Relaxed crystal structures

Ag2NiTeO6 (Imma), relaxed in r2SCAN+U:
{"group": "Imma", "cell": {"a": 7.33, "b": 6.698, "c": 10.156}, "sites": [["Ni", "4a", 0, 0, 0], ["Te", "4c", 0.25, 0.25, 0.25], ["Ag", "4b", 0, 0, 0.5], ["Ag", "4d", 0.25, 0.25, 0.75], ["O", "4e", 0, 0.25, 0.9254], ["O", "4e", 0, 0.25, 0.3184], ["O", "16j", 0.2044, 0.458, 0.1262]]}

Ag2NiTeO6 (R3), relaxed in r2SCAN+U:
{"group": "R3", "cell": {"a": 5.138, "c": 16.143}, "sites": [["Ag", "3a", 0, 0, 0.36], ["Ag", "3a", 0, 0, 0.6458], ["Ni", "3a", 0, 0, 0.1651], ["Te", "3a", 0, 0, 0.8388], ["O", "9b", 0.3267, 0.038, 0.2348], ["O", "9b", 0.6726, 0.9534, 0.7671]]}

Ag2NiTeO5 (C2/m), relaxed in r2SCAN+U:
{"group": "C2/m", "cell": {"a": 5.304, "b": 15.038, "c": 6.56, "beta": 107.22}, "sites": [["Ni", "4g", 0, 0.1972, 0], ["Te", "4g", 0, 0.4008, 0], ["Ag", "4h", 0, 0.1002, 0.5], ["Ag", "4h", 0, 0.3043, 0.5], ["O", "4i", 0.4368, 0, 0.1745], ["O", "8j", 0.3602, 0.3927, 0.1687], ["O", "8j", 0.3949, 0.1933, 0.1648]]}

Ag2Ni2(TeO3)3 (R3), relaxed in r2SCAN+U:
{"group": "R3", "cell": {"a": 5.644, "c": 24.986}, "sites": [["Ni", "3a", 0, 0, 0.058], ["Ni", "3a", 0, 0, 0.9456], ["Te", "3a", 0, 0, 0.6037], ["Te", "3a", 0, 0, 0.8049], ["Te", "3a", 0, 0, 0.3042], ["Ag", "3a", 0, 0, 0.4368], ["Ag", "3a", 0, 0, 0.1828], ["O", "9b", 0.342, 0.0938, 0.9002], ["O", "9b", 0.213, 0.3216, 0.0024], ["O", "9b", 0.3333, 0.0777, 0.1047]]}

Ag2NiTeO6 (R3), relaxed in r2SCANh:
{"group": "R3", "cell": {"a": 5.03, "c": 16.807}, "sites": [["Ag", "3a", 0, 0, 0.36], ["Ag", "3a", 0, 0, 0.6491], ["Ni", "3a", 0, 0, 0.1688], ["Te", "3a", 0, 0, 0.8397], ["O", "9b", 0.3205, 0.0362, 0.2337], ["O", "9b", 0.6625, 0.9509, 0.774]]}

NiTe2O5 (C2/c), relaxed in r2SCAN+U:
{"group": "C2/c", "cell": {"a": 8.269, "b": 11.064, "c": 5.268, "beta": 110.51}, "sites": [["Ni", "4e", 0, 0.0823, 0.25], ["Te", "8f", 0.6665, 0.1269, 0.5686], ["O", "8f", 0.8537, 0.0591, 0.8483], ["O", "8f", 0.8317, 0.2063, 0.3422], ["O", "4e", 0.5, 0.0927, 0.75]]}

NiTe2O5 (P-1), relaxed in r2SCAN+U:
{"group": "P-1", "cell": {"a": 6.998, "b": 6.762, "c": 5.315, "alpha": 101.49, "beta": 102.83, "gamma": 106.62}, "sites": [["Ni", "2i", 0.9177, 0.0818, 0.2535], ["Te", "2i", 0.5452, 0.7952, 0.5768], ["Te", "2i", 0.2099, 0.4669, 0.9333], ["O", "2i", 0.8003, 0.9267, 0.8484], ["O", "2i", 0.1013, 0.21, 0.6495], ["O", "2i", 0.6273, 0.0373, 0.3576], ["O", "2i", 0.9633, 0.3785, 0.1768], ["O", "2i", 0.4324, 0.6234, 0.8087]]}

Ni2Te3O8 (P1), relaxed in r2SCAN+U:
{"group": "P1", "cell": {"a": 6.59, "b": 5.178, "c": 6.051, "alpha": 76.29, "beta": 81.93, "gamma": 72.04}, "sites": [["Ni", "1a", 0.4646, 0.7677, 0.7698], ["Ni", "1a", 0.5673, 0.125, 0.1714], ["Te", "1a", 0.8018, 0.0625, 0.6354], ["Te", "1a", 0.2201, 0.7054, 0.2992], ["Te", "1a", 0.0344, 0.3158, -0.0468], ["O", "1a", 0.7788, 0.4141, 0.7175], ["O", "1a", 0.2658, 0.0716, 0.1998], ["O", "1a", 0.6681, 0.9187, 0.9166], ["O", "1a", 0.4269, 0.5325, 0.0898], ["O", "1a", 0.5553, 0.0595, 0.5078], ["O", "1a", 0.3525, 0.598, 0.5668], ["O", "1a", 0.8461, 0.1972, 0.1849], ["O", "1a", 0.145, 0.0008, 0.827]]}

Ag2NiTeO5 (P-1), relaxed in r2SCAN+U:
{"group": "P-1", "cell": {"a": 5.323, "b": 6.933, "c": 7.277, "alpha": 111.89, "beta": 101, "gamma": 86.99}, "sites": [["Te", "2i", 0.8951, 0.8256, 0.7972], ["Ni", "2i", 0.2701, 0.518, 0.6042], ["Ag", "2i", 0.7367, -0.1109, 0.3484], ["Ag", "2i", 0.2401, 0.6447, 0.1879], ["O", "2i", 0.8281, 0.9481, 0.0742], ["O", "2i", 0.6327, 0.6078, 0.6846], ["O", "2i", 1.0149, 0.7167, 0.5389], ["O", "2i", 0.1294, 0.6296, 0.8602], ["O", "2i", 0.6841, 0.0041, 0.6975]]}

Ag4Ni2TeO7 (C2), relaxed in r2SCAN+U:
{"group": "C2", "cell": {"a": 5.177, "b": 9.175, "c": 8.412, "beta": 105.18}, "sites": [["Te", "2a", 0, 0, 0], ["Ni", "2a", 0, 0.3327, 0], ["Ni", "2a", 0, 0.669, 0], ["Ag", "4c", 0.7551, 0.2155, 0.3576], ["Ag", "4c", 0.6652, 0.9152, 0.3567], ["O", "4c", 0.8963, 0.1577, 0.1282], ["O", "4c", 0.8966, 0.8463, 0.1269], ["O", "4c", 0.3742, 0.0021, 0.1305], ["O", "2b", 0, 0.7992, 0.5]]}

Ag4Ni2(TeO6)(TeO3) (Cm), relaxed in r2SCAN+U:
{"group": "Cm", "cell": {"a": 5.219, "b": 9.126, "c": 9.93, "beta": 96.37}, "sites": [["Ag", "4b", 0, 0.1641, 0], ["Ag", "4b", 0.104, 0.1661, 0.3767], ["Ni", "4b", 0.4025, 0.1646, 0.6998], ["Te", "2a", 0.5139, 0, 0.1514], ["Te", "2a", 0.9006, 0, 0.6922], ["O", "2a", 0.2299, 0, 0.8035], ["O", "2a", 0.5633, 0, 0.5979], ["O", "2a", 0.7162, 0, 0.3134], ["O", "4b", 0.0383, 0.1595, 0.592], ["O", "4b", 0.2727, 0.3428, 0.8049], ["O", "4b", 0.2806, 0.1555, 0.1814]]}

Ag2Ni3(TeO6)(TeO3) (P1), relaxed in r2SCAN+U:
{"group": "P1", "cell": {"a": 5.242, "b": 5.226, "c": 8.802, "alpha": 94.55, "beta": 74.16, "gamma": 119.89}, "sites": [["Te", "1a", 0, 0, 0], ["Ni", "1a", 0.3583, 0.6714, 0.9646], ["Ni", "1a", 0.6676, 0.3292, 0.002], ["O", "1a", 0.2539, 0.9643, 0.1127], ["O", "1a", 0.9689, 0.3209, 0.1151], ["O", "1a", 0.6088, 0.6699, 0.1138], ["O", "1a", 0.7751, 0.0332, 0.8687], ["O", "1a", 0.0549, 0.6957, 0.8719], ["O", "1a", 0.385, 0.3136, 0.8636], ["Ni", "1a", 0.1916, 0.6332, 0.2757], ["O", "1a", 0.457, 0.9357, 0.404], ["O", "1a", 0.8189, 0.6454, 0.4217], ["O", "1a", 0.0862, 0.2944, 0.4316], ["Te", "1a", 0.7194, 0.9354, 0.5111], ["Ag", "1a", -0.0176, 0.592, 0.6411], ["Ag", "1a", 0.3452, 0.2538, 0.6082]]}
